Relaxed structures from a DFT study of a Si dangling bond (backed by three C) near the interface of SiO2 on the polar faces of 4H-SiC (model 2)

They can include metastable forms and reference structures, such as a clean host or a free molecule. Learned potentials proposed many of the starting structures, and made any amorphous part.

A periodic cell (C91H7O62Si119, charge +1), relaxed in HSE06:
279
Lattice="11.0972 0 0 -0.4268 11.089 0 -0.5752 0.4311 25.8088" pbc="T T T"
C 1.589 0.624 0.693
C 9.683 1.32 0.673
C 3.69 2.872 0.717
C 8.82 4.261 0.745
C 5.822 5.073 0.709
C 2.795 5.805 0.735
C 7.075 10.176 0.678
C 4.122 10.985 0.691
C 6.687 2.066 0.783
C 0.704 3.564 0.821
C -0.183 6.51 0.786
C 7.96 7.255 0.785
C 4.965 7.997 0.77
C 1.963 8.74 0.789
C 10.103 9.476 0.79
Si 3.27 1.137 1.346
Si 5.404 3.316 1.33
Si 3.684 9.232 1.32
Si 8.808 10.698 1.305
Si 6.256 0.353 1.359
Si 0.285 1.826 1.354
Si 8.398 2.543 1.354
Si 2.405 4.077 1.389
Si 10.509 4.782 1.411
Si 7.549 5.525 1.352
Si 4.514 6.29 1.355
Si 1.528 7.026 1.391
Si 9.656 7.758 1.386
Si 6.666 8.464 1.377
Si 0.71 9.993 1.351
C 6.25 0.351 3.249
C 3.269 1.113 3.241
C 0.276 1.83 3.249
C 8.394 2.563 3.248
C 5.401 3.328 3.231
C 7.531 5.524 3.25
C 4.532 6.273 3.25
C 3.688 9.249 3.229
C 0.702 9.989 3.248
C 8.793 10.706 3.218
C 2.409 4.062 3.272
C 10.514 4.792 3.288
C 1.549 7.019 3.274
C 9.663 7.753 3.273
C 6.675 8.486 3.264
Si 1.56 0.612 3.874
Si 9.665 1.334 3.863
Si 6.679 2.085 3.857
Si 3.696 2.834 3.874
Si 0.701 3.558 3.887
Si 8.805 4.289 3.879
Si 5.82 5.044 3.866
Si 2.831 5.785 3.884
Si -0.155 6.523 3.89
Si 7.956 7.253 3.875
Si 4.96 8.004 3.86
Si 1.979 8.755 3.865
Si 10.089 9.486 3.859
Si 7.101 10.212 3.867
Si 4.114 10.962 3.865
C 4.959 7.998 5.749
C 1.558 0.613 5.769
C 9.671 1.343 5.755
C 6.673 2.091 5.75
C 3.692 2.827 5.77
C 0.703 3.56 5.779
C 8.807 4.291 5.766
C 5.819 5.038 5.756
C 2.831 5.778 5.768
C -0.148 6.519 5.772
C 7.959 7.25 5.759
C 1.978 8.748 5.756
C 10.095 9.485 5.752
C 7.105 10.222 5.752
C 4.111 10.964 5.756
Si 10.946 0.116 6.39
Si 7.96 0.866 6.367
Si 4.973 1.596 6.389
Si 1.985 2.333 6.402
Si 10.091 3.066 6.396
Si 7.099 3.812 6.393
Si 4.115 4.554 6.396
Si 1.129 5.287 6.403
Si 9.246 6.014 6.38
Si 6.245 6.762 6.369
Si 3.247 7.505 6.371
Si 0.272 8.248 6.385
Si 8.389 8.984 6.363
Si 5.39 9.726 6.362
Si 2.407 10.468 6.39
C 8.389 8.983 8.247
C 5.391 9.722 8.249
C 7.964 0.88 8.254
C 4.975 1.597 8.294
C 1.985 2.333 8.309
C 10.095 3.068 8.3
C 7.1 3.816 8.297
C 4.113 4.555 8.3
C 1.131 5.285 8.307
C 9.259 6.004 8.263
C 6.247 6.758 8.256
C 3.235 7.499 8.254
C 0.271 8.244 8.286
C 2.405 10.468 8.296
C -0.58 11.204 8.299
Si 7.98 7.235 8.826
Si 4.939 7.982 8.831
Si 7.111 10.241 8.818
Si 1.551 0.609 8.913
Si 9.662 1.35 8.912
Si 6.685 2.093 8.915
Si 3.697 2.831 8.916
Si 0.701 3.565 8.924
Si 8.811 4.297 8.918
Si 5.818 5.048 8.918
Si 2.833 5.786 8.925
Si -0.149 6.518 8.918
Si 1.978 8.734 8.896
Si 10.085 9.47 8.894
Si 4.125 10.953 8.889
C 7.989 7.226 10.675
C 4.928 7.969 10.684
C 7.117 10.247 10.664
C 1.55 0.61 10.845
C 9.66 1.344 10.824
C 6.691 2.087 10.822
C 3.697 2.834 10.818
C 0.7 3.572 10.831
C 8.806 4.298 10.822
C 5.814 5.045 10.825
C 2.832 5.792 10.836
C -0.146 6.523 10.825
C 1.989 8.737 10.794
C 10.084 9.464 10.796
C 4.134 10.946 10.785
Si 6.677 8.481 11.094
Si 6.285 0.34 11.396
Si 3.301 1.1 11.386
Si 0.248 1.867 11.437
Si 7.527 5.558 11.414
Si 9.638 7.734 11.418
Si 3.717 9.205 11.396
Si 0.697 9.934 11.397
Si 8.786 10.69 11.4
Si 8.392 2.579 11.484
Si 5.412 3.312 11.462
Si 2.412 4.069 11.461
Si 10.504 4.804 11.456
Si 4.541 6.287 11.463
Si 1.559 7.033 11.472
C 6.673 8.471 12.818
C 6.31 0.307 13.303
C 3.3 1.082 13.312
C 10.495 4.809 13.349
C 7.512 5.591 13.311
C 3.762 9.198 13.297
C 0.705 9.95 13.336
C 8.767 10.656 13.297
C 0.256 1.858 13.429
C 8.412 2.572 13.427
C 5.415 3.284 13.38
C 2.414 4.073 13.358
C 4.548 6.299 13.442
C 1.554 7.083 13.391
C 9.609 7.739 13.351
Si 1.565 0.608 13.522
Si 7.777 7.421 13.839
Si 7.046 9.96 13.821
Si 4.194 10.912 13.847
Si 3.687 2.824 13.948
Si 5.842 5.042 13.95
Si 5.214 8.055 13.856
Si 10.053 9.447 13.887
Si 9.635 1.244 14.02
Si 6.706 2.016 13.985
Si 0.696 3.629 14.007
Si 8.773 4.365 13.981
Si 2.806 5.818 14.032
Si -0.178 6.543 13.959
Si 2.072 8.81 14.008
C 6.684 8.495 15.132
O 9.975 9.432 15.512
O 4.292 10.831 15.467
O 9.733 0.899 15.637
O 6.758 1.871 15.608
O 3.604 2.714 15.561
O 0.7 3.884 15.641
O 8.585 4.513 15.617
O 5.993 5.053 15.579
O -0.052 6.421 15.59
O 2.228 9.214 15.628
O 2.502 5.769 15.667
H 6.697 8.507 16.216
Si 1.014 5.381 16.266
Si 7.28 4.822 16.545
Si 3.167 10.259 16.482
Si 9.586 10.62 16.516
O 2.831 0.543 16.945
Si 3.542 2.027 17.013
Si 6.553 2.098 17.197
O 8.313 10.221 17.446
O 6.951 3.612 17.536
O 7.489 6.075 17.513
O -0.255 10.8 17.498
O 5.026 1.809 17.588
O 3.966 9.581 17.693
O 0.837 5.494 17.855
O 2.775 3.061 17.982
O 7.495 1.234 18.139
O 5.791 7.765 18.447
Si 7.911 11.118 18.752
O 0.766 1.808 18.871
Si 6.885 6.661 18.889
Si 4.48 8.602 18.861
Si 0.16 0.364 18.974
O 3.297 7.553 19.088
Si 1.938 2.772 19.342
O 9.717 0.484 19.451
Si 0.549 5.412 19.454
O 8.104 7.444 19.568
O 1.1 3.994 19.949
O 6.31 5.529 19.92
O 10.114 5.763 19.862
O -0.511 8.345 19.937
O 7.051 10.416 19.905
O 0.645 10.634 20.026
O 3.77 5.253 20.323
O 1.412 6.444 20.335
Si 9.496 7.203 20.312
O 4.759 9.371 20.257
O 5.318 0.832 20.39
O 2.939 2.126 20.418
Si 2.99 6.659 20.383
Si 5.696 10.583 20.769
Si 5.218 4.861 20.926
Si 0.171 9.417 20.951
Si 4.357 1.879 21.142
O 5.223 3.254 21.102
O 3.478 7.411 21.719
O 1.375 8.855 21.844
O 9.16 7.424 21.887
O 10.106 9.874 21.983
O 5.373 5.444 22.434
O 6.031 10.623 22.355
O 3.983 1.222 22.578
Si 2.686 8.429 22.671
Si 9.322 8.744 22.821
O 3.525 9.737 23.094
O 7.977 9.37 23.411
Si 3.089 11.194 23.64
Si 6.998 10.633 23.651
O 8.158 0.98 23.785
Si 5.501 4.716 23.864
O 1.478 11.075 23.882
O 7.013 4.205 23.978
O -0.417 1.159 24.104
O 4.58 3.384 24.061
O 2.703 4.945 24.084
O 2.44 7.64 24.055
O 10.207 8.296 24.098
O 1.898 2.504 24.153
O 9.349 3.368 24.221
O 8.963 6.005 24.231
O 0.45 6.03 24.255
Si 1.093 1.171 24.643
Si 9.284 1.799 24.612
Si 3.072 3.479 24.678
Si 8.386 4.579 24.71
Si 1.991 6.235 24.706
Si 10.252 6.827 24.766
O 4.144 0.537 25.072
O 5.222 5.77 25.081
O 6.254 10.382 25.067
H 6.106 2.449 25.499
H 0.125 4.018 25.535
H 7.367 7.71 25.498
H 4.423 8.414 25.485
H 1.354 9.158 25.504
H 9.557 9.857 25.508

A periodic cell (C91H7O62Si119, net moment 1 μB), relaxed in HSE06:
279
Lattice="11.0972 0 0 -0.4268 11.089 0 -0.5752 0.4311 25.8088" pbc="T T T"
C 1.588 0.624 0.69
C 9.682 1.319 0.669
C 3.689 2.872 0.714
C 8.819 4.261 0.743
C 5.82 5.073 0.707
C 2.793 5.805 0.732
C 7.074 10.176 0.674
C 4.121 10.985 0.689
C 6.686 2.066 0.779
C 0.703 3.564 0.818
C -0.185 6.51 0.784
C 7.958 7.255 0.782
C 4.963 7.997 0.768
C 1.961 8.74 0.785
C 10.101 9.476 0.786
Si 3.268 1.137 1.346
Si 5.403 3.316 1.33
Si 3.682 9.232 1.321
Si 8.807 10.697 1.305
Si 6.255 0.352 1.358
Si 0.284 1.826 1.354
Si 8.396 2.543 1.355
Si 2.403 4.077 1.39
Si 10.507 4.781 1.412
Si 7.548 5.525 1.353
Si 4.512 6.29 1.355
Si 1.527 7.026 1.392
Si 9.654 7.757 1.387
Si 6.664 8.464 1.376
Si 0.709 9.992 1.351
C 6.249 0.351 3.245
C 3.267 1.113 3.238
C 0.274 1.831 3.246
C 8.392 2.564 3.245
C 5.4 3.328 3.228
C 7.53 5.525 3.247
C 4.53 6.273 3.247
C 3.686 9.249 3.227
C 0.7 9.989 3.244
C 8.791 10.706 3.214
C 2.407 4.062 3.269
C 10.512 4.792 3.285
C 1.547 7.019 3.271
C 9.661 7.753 3.27
C 6.673 8.486 3.261
Si 1.558 0.612 3.876
Si 9.663 1.334 3.865
Si 6.677 2.085 3.86
Si 3.695 2.835 3.876
Si 0.699 3.558 3.889
Si 8.804 4.289 3.882
Si 5.818 5.044 3.868
Si 2.829 5.786 3.887
Si -0.157 6.524 3.893
Si 7.955 7.254 3.877
Si 4.959 8.004 3.862
Si 1.977 8.755 3.867
Si 10.088 9.486 3.861
Si 7.099 10.212 3.868
Si 4.113 10.963 3.866
C 6.671 2.091 5.747
C 4.957 7.998 5.746
C 10.093 9.486 5.747
C 7.103 10.222 5.749
C 1.556 0.614 5.764
C 9.669 1.343 5.75
C 3.69 2.828 5.765
C 0.701 3.561 5.775
C 8.805 4.292 5.763
C 5.817 5.038 5.753
C 2.829 5.778 5.765
C -0.149 6.52 5.77
C 7.957 7.251 5.756
C 1.976 8.748 5.752
C 4.109 10.964 5.751
Si 10.944 0.116 6.393
Si 7.958 0.867 6.371
Si 4.97 1.597 6.393
Si 1.983 2.334 6.405
Si 10.09 3.066 6.4
Si 7.097 3.812 6.396
Si 4.112 4.554 6.4
Si 1.127 5.287 6.408
Si 9.244 6.015 6.383
Si 6.242 6.762 6.372
Si 3.245 7.506 6.375
Si 0.271 8.249 6.389
Si 8.388 8.985 6.366
Si 5.388 9.726 6.366
Si 2.405 10.468 6.393
C 8.388 8.985 8.245
C 5.388 9.723 8.246
C 7.962 0.882 8.251
C 4.972 1.598 8.291
C 1.983 2.334 8.3
C 10.093 3.068 8.297
C 7.098 3.817 8.294
C 4.11 4.555 8.297
C 1.129 5.285 8.305
C 9.258 6.005 8.261
C 6.244 6.759 8.255
C 3.232 7.5 8.252
C 0.27 8.246 8.284
C 2.403 10.468 8.287
C -0.583 11.204 8.289
Si 7.978 7.238 8.829
Si 4.936 7.984 8.835
Si 7.108 10.243 8.821
Si 1.548 0.61 8.92
Si 9.664 1.349 8.92
Si 6.681 2.093 8.918
Si 3.691 2.83 8.924
Si 0.701 3.562 8.933
Si 8.81 4.297 8.921
Si 5.815 5.048 8.921
Si 2.831 5.787 8.93
Si -0.149 6.52 8.921
Si 1.976 8.739 8.905
Si 10.085 9.474 8.902
Si 4.119 10.953 8.897
C 7.988 7.228 10.673
C 4.926 7.971 10.684
C 7.114 10.249 10.663
C 1.545 0.611 10.813
C 9.664 1.345 10.82
C 6.688 2.088 10.819
C 3.691 2.831 10.814
C 0.699 3.566 10.828
C 8.805 4.299 10.818
C 5.811 5.044 10.823
C 2.83 5.793 10.836
C -0.148 6.524 10.822
C 1.985 8.744 10.794
C 10.086 9.47 10.794
C 4.126 10.949 10.782
Si 6.674 8.485 11.094
Si 6.275 0.341 11.396
Si 3.267 1.093 11.413
Si 7.525 5.559 11.412
Si 9.641 7.742 11.417
Si 3.71 9.211 11.398
Si 0.703 9.966 11.429
Si 8.789 10.693 11.399
Si 0.267 1.847 11.472
Si 8.394 2.575 11.48
Si 5.402 3.308 11.463
Si 2.408 4.064 11.463
Si 10.508 4.8 11.452
Si 4.538 6.288 11.464
Si 1.558 7.041 11.472
C 6.67 8.474 12.817
C 6.306 0.307 13.302
C 3.287 1.081 13.295
C 10.494 4.814 13.342
C 7.508 5.594 13.308
C 9.606 7.742 13.348
C 3.758 9.203 13.299
C 0.706 9.957 13.328
C 8.769 10.658 13.295
C 0.252 1.858 13.407
C 8.405 2.576 13.419
C 5.41 3.287 13.381
C 2.412 4.067 13.361
C 4.547 6.3 13.443
C 1.555 7.079 13.389
Si 7.777 7.426 13.834
Si 7.049 9.967 13.815
Si 4.173 10.935 13.836
Si 1.565 0.605 13.916
Si 3.68 2.797 13.942
Si 5.839 5.04 13.946
Si -0.179 6.545 13.95
Si 5.207 8.064 13.853
Si 10.074 9.453 13.875
Si 9.65 1.257 14.004
Si 6.703 2.018 13.976
Si 0.683 3.609 13.996
Si 8.775 4.367 13.965
Si 2.801 5.811 14.025
Si 2.054 8.82 14.002
C 6.683 8.499 15.127
O 9.971 9.433 15.506
O 4.27 10.856 15.462
O 9.717 0.909 15.631
O 6.759 1.878 15.604
O 3.603 2.69 15.565
O 0.69 3.882 15.635
O 8.597 4.521 15.604
O 6.001 5.052 15.58
O -0.054 6.422 15.586
O 2.237 9.197 15.637
O 2.5 5.764 15.665
H 6.698 8.512 16.211
Si 1.009 5.376 16.251
Si 7.296 4.824 16.532
Si 3.166 10.257 16.479
Si 9.592 10.633 16.495
Si 3.554 2.016 17.02
O 2.875 0.522 17.052
Si 6.567 2.109 17.19
O 8.324 10.225 17.44
O 6.989 3.616 17.534
O 7.507 6.073 17.511
O -0.256 10.811 17.493
O 5.043 1.85 17.604
O 4.003 9.557 17.663
O 0.835 5.489 17.847
O 2.777 3.058 17.984
O 7.499 1.236 18.14
O 5.799 7.744 18.458
Si 7.917 11.118 18.74
Si 4.491 8.596 18.845
O 0.752 1.819 18.89
Si 6.898 6.646 18.885
Si 0.159 0.367 18.965
O 3.3 7.555 19.083
Si 1.942 2.771 19.337
Si 0.559 5.411 19.443
O 9.718 0.479 19.456
O 8.109 7.433 19.577
O 6.326 5.512 19.921
O 10.125 5.758 19.866
O -0.508 8.342 19.936
O 7.056 10.413 19.896
O 1.118 4 19.953
O 0.646 10.635 20.019
O 4.763 9.367 20.246
O 3.781 5.257 20.319
O 1.419 6.447 20.328
Si 9.505 7.197 20.311
O 5.322 0.828 20.39
O 2.938 2.122 20.421
Si 2.996 6.66 20.375
Si 5.701 10.578 20.757
Si 5.225 4.856 20.922
Si 0.174 9.42 20.943
Si 4.357 1.874 21.136
O 5.223 3.25 21.105
O 3.48 7.41 21.715
O 1.377 8.859 21.839
O 9.171 7.421 21.888
O 10.111 9.874 21.981
O 6.037 10.616 22.346
O 5.377 5.441 22.431
O 3.986 1.218 22.576
Si 2.687 8.427 22.665
Si 9.329 8.743 22.818
O 3.526 9.734 23.095
O 7.984 9.369 23.408
Si 7.001 10.629 23.644
Si 3.09 11.192 23.638
O 8.16 0.978 23.78
Si 5.501 4.715 23.862
O 1.478 11.076 23.879
O 7.013 4.203 23.977
O 2.437 7.637 24.049
O -0.416 1.161 24.101
O 1.898 2.504 24.15
O 4.579 3.384 24.058
O 2.701 4.944 24.081
O 10.211 8.294 24.097
O 9.347 3.367 24.217
O 8.962 6.003 24.229
O 0.449 6.027 24.253
Si 1.093 1.171 24.642
Si 9.283 1.798 24.611
Si 3.071 3.479 24.678
Si 8.385 4.578 24.71
Si 1.989 6.234 24.705
Si 10.252 6.826 24.766
O 4.144 0.535 25.07
O 5.222 5.769 25.078
O 6.256 10.38 25.061
H 6.105 2.449 25.496
H 0.124 4.018 25.532
H 7.365 7.71 25.496
H 4.422 8.416 25.483
H 1.353 9.157 25.502
H 9.555 9.856 25.505

A periodic cell (C91H7O62Si119, charge -1), relaxed in HSE06:
279
Lattice="11.0972 0 0 -0.4268 11.089 0 -0.5752 0.4311 25.8088" pbc="T T T"
C 1.587 0.623 0.688
C 9.68 1.317 0.666
C 3.688 2.871 0.711
C 8.818 4.259 0.741
C 5.819 5.072 0.704
C 2.792 5.804 0.729
C 7.072 10.174 0.669
C 4.12 10.984 0.687
C 6.684 2.065 0.776
C 0.701 3.563 0.814
C -0.186 6.508 0.782
C 7.957 7.253 0.779
C 4.962 7.996 0.764
C 1.96 8.739 0.782
C 10.1 9.474 0.783
Si 3.267 1.136 1.346
Si 5.402 3.316 1.33
Si 3.681 9.231 1.32
Si 8.806 10.695 1.304
Si 6.253 0.351 1.357
Si 0.282 1.825 1.353
Si 8.394 2.541 1.355
Si 2.402 4.076 1.389
Si 10.506 4.78 1.412
Si 7.546 5.525 1.353
Si 4.511 6.289 1.355
Si 1.526 7.026 1.392
Si 9.653 7.756 1.386
Si 6.663 8.463 1.375
Si 0.708 9.991 1.35
C 6.248 0.35 3.241
C 3.266 1.113 3.235
C 0.272 1.83 3.242
C 8.391 2.563 3.242
C 5.399 3.327 3.225
C 7.529 5.524 3.244
C 4.529 6.272 3.244
C 3.685 9.248 3.223
C 0.699 9.988 3.241
C 8.79 10.705 3.21
C 2.406 4.062 3.266
C 10.511 4.791 3.283
C 1.546 7.018 3.268
C 9.66 7.752 3.267
C 6.672 8.486 3.257
Si 1.556 0.611 3.877
Si 9.662 1.333 3.866
Si 6.676 2.084 3.861
Si 3.694 2.834 3.878
Si 0.698 3.557 3.891
Si 8.803 4.289 3.884
Si 5.817 5.043 3.87
Si 2.827 5.785 3.888
Si -0.158 6.523 3.895
Si 7.953 7.253 3.878
Si 4.958 8.004 3.863
Si 1.976 8.754 3.868
Si 10.087 9.485 3.862
Si 7.098 10.211 3.869
Si 4.112 10.962 3.867
C 9.668 1.343 5.747
C 6.67 2.091 5.744
C 4.956 7.998 5.742
C 1.975 8.748 5.748
C 10.092 9.485 5.743
C 7.102 10.222 5.744
C 4.108 10.964 5.747
C 1.555 0.613 5.759
C 3.689 2.828 5.762
C 0.699 3.56 5.771
C 8.804 4.291 5.761
C 5.816 5.038 5.75
C 2.828 5.778 5.762
C -0.15 6.52 5.767
C 7.956 7.251 5.753
Si 10.943 0.116 6.396
Si 7.957 0.867 6.373
Si 4.969 1.596 6.396
Si 1.982 2.333 6.408
Si 10.089 3.065 6.404
Si 7.096 3.811 6.399
Si 4.111 4.554 6.403
Si 1.126 5.287 6.411
Si 9.243 6.014 6.386
Si 6.241 6.762 6.375
Si 3.243 7.505 6.378
Si 0.27 8.249 6.393
Si 8.386 8.986 6.369
Si 5.387 9.726 6.368
Si 2.404 10.469 6.396
C 7.961 0.882 8.247
C 3.231 7.499 8.25
C 8.388 8.985 8.241
C 5.387 9.723 8.242
C 4.971 1.598 8.287
C 1.981 2.333 8.295
C 10.093 3.068 8.295
C 7.097 3.816 8.292
C 4.109 4.555 8.293
C 1.128 5.285 8.302
C 9.257 6.005 8.258
C 6.243 6.759 8.252
C 0.269 8.247 8.281
C 2.401 10.469 8.282
C -0.584 11.205 8.284
Si 7.978 7.239 8.833
Si 4.934 7.984 8.84
Si 7.107 10.243 8.825
Si 1.546 0.61 8.93
Si 9.664 1.347 8.926
Si 6.679 2.091 8.923
Si 3.687 2.83 8.929
Si 0.702 3.56 8.941
Si 8.81 4.296 8.925
Si 5.813 5.047 8.925
Si 2.83 5.787 8.936
Si -0.149 6.521 8.926
Si 1.976 8.742 8.912
Si 10.085 9.477 8.909
Si 4.115 10.952 8.902
C 7.988 7.229 10.672
C 4.925 7.97 10.684
C 7.111 10.251 10.662
C 1.543 0.612 10.807
C 9.664 1.343 10.815
C 6.686 2.087 10.817
C 3.688 2.833 10.807
C 0.701 3.564 10.825
C 8.805 4.299 10.816
C 5.811 5.044 10.822
C 2.829 5.793 10.836
C -0.148 6.526 10.819
C 1.985 8.747 10.79
C 10.086 9.473 10.79
C 4.123 10.948 10.776
Si 6.673 8.486 11.095
Si 6.268 0.34 11.401
Si 3.257 1.093 11.431
Si 7.525 5.559 11.413
Si 9.643 7.748 11.421
Si 3.707 9.216 11.402
Si 8.79 10.695 11.401
Si 0.272 1.839 11.499
Si 8.396 2.571 11.482
Si 5.395 3.305 11.467
Si 2.407 4.06 11.467
Si 10.513 4.797 11.454
Si 4.537 6.288 11.467
Si 1.558 7.046 11.475
Si 0.706 9.975 11.455
C 6.668 8.476 12.816
C 6.303 0.306 13.305
C 3.285 1.085 13.277
C 10.495 4.817 13.339
C 7.507 5.596 13.305
C 9.604 7.745 13.347
C 3.756 9.208 13.299
C 0.708 9.956 13.323
C 8.771 10.659 13.292
C 0.248 1.857 13.396
C 8.4 2.579 13.416
C 5.408 3.29 13.382
C 2.412 4.062 13.364
C 4.547 6.301 13.443
C 1.557 7.074 13.386
Si 7.778 7.43 13.831
Si 7.052 9.972 13.812
Si 4.15 10.955 13.827
Si 3.673 2.772 13.941
Si 5.839 5.039 13.944
Si -0.178 6.548 13.944
Si 5.202 8.072 13.852
Si 10.095 9.46 13.867
Si 9.665 1.265 13.994
Si 6.7 2.019 13.972
Si 0.677 3.587 13.99
Si 8.779 4.367 13.954
Si 2.799 5.804 14.021
Si 2.041 8.828 14.001
Si 1.567 0.604 14.171
C 6.683 8.502 15.123
O 9.964 9.433 15.502
O 4.238 10.883 15.458
O 9.688 0.918 15.629
O 6.755 1.886 15.604
O 3.63 2.678 15.573
O 0.681 3.884 15.632
O 8.61 4.532 15.595
O 6.011 5.054 15.581
O -0.054 6.426 15.583
O 2.255 9.143 15.65
O 2.502 5.759 15.665
Si 1.008 5.374 16.238
H 6.7 8.517 16.207
Si 7.311 4.827 16.522
Si 3.14 10.26 16.467
Si 9.609 10.648 16.476
Si 3.562 2.004 17.026
O 2.927 0.502 17.178
Si 6.575 2.121 17.187
O 8.34 10.232 17.433
O 7.027 3.622 17.534
O 7.52 6.074 17.51
O -0.255 10.813 17.502
O 5.056 1.897 17.626
O 4.025 9.532 17.62
O 0.835 5.492 17.841
O 2.772 3.058 17.98
O 7.5 1.239 18.142
O 5.797 7.726 18.468
Si 7.924 11.119 18.726
Si 4.491 8.597 18.819
O 0.736 1.829 18.913
Si 6.905 6.638 18.881
Si 0.155 0.371 18.964
O 3.295 7.564 19.077
Si 1.942 2.772 19.329
Si 0.567 5.413 19.433
O 9.716 0.477 19.466
O 8.11 7.428 19.584
O 6.341 5.501 19.923
O 10.133 5.757 19.868
O -0.507 8.344 19.939
O 7.06 10.41 19.885
O 1.132 4.009 19.954
O 0.644 10.642 20.026
O 4.759 9.373 20.224
O 3.79 5.267 20.314
O 1.422 6.451 20.325
Si 9.509 7.194 20.309
O 5.329 0.832 20.393
O 2.937 2.125 20.421
Si 2.999 6.668 20.365
Si 5.704 10.575 20.74
Si 5.23 4.856 20.916
Si 0.173 9.425 20.941
Si 4.356 1.875 21.129
O 5.22 3.252 21.111
O 3.481 7.415 21.71
O 1.373 8.861 21.843
O 9.178 7.416 21.889
O 10.11 9.873 21.985
O 6.04 10.605 22.335
O 5.377 5.443 22.429
O 3.986 1.218 22.573
Si 2.685 8.427 22.66
Si 9.33 8.739 22.816
O 3.524 9.733 23.096
O 7.983 9.362 23.409
Si 6.998 10.624 23.635
Si 3.089 11.193 23.634
O 8.161 0.972 23.774
Si 5.499 4.715 23.858
O 1.477 11.077 23.877
O 7.011 4.202 23.975
O 2.437 7.635 24.044
O -0.417 1.161 24.099
O 1.896 2.504 24.148
O 4.578 3.384 24.056
O 2.7 4.943 24.08
O 10.21 8.292 24.098
O 9.342 3.364 24.214
O 8.963 6 24.228
O 0.448 6.026 24.252
Si 1.092 1.171 24.641
Si 9.281 1.794 24.609
Si 3.071 3.478 24.677
Si 8.383 4.575 24.71
Si 1.989 6.234 24.704
Si 10.251 6.824 24.766
O 4.141 0.536 25.067
O 5.221 5.769 25.074
O 6.254 10.38 25.054
H 6.104 2.448 25.493
H 0.122 4.018 25.529
H 7.365 7.708 25.493
H 4.42 8.415 25.479
H 1.352 9.155 25.498
H 9.553 9.854 25.501
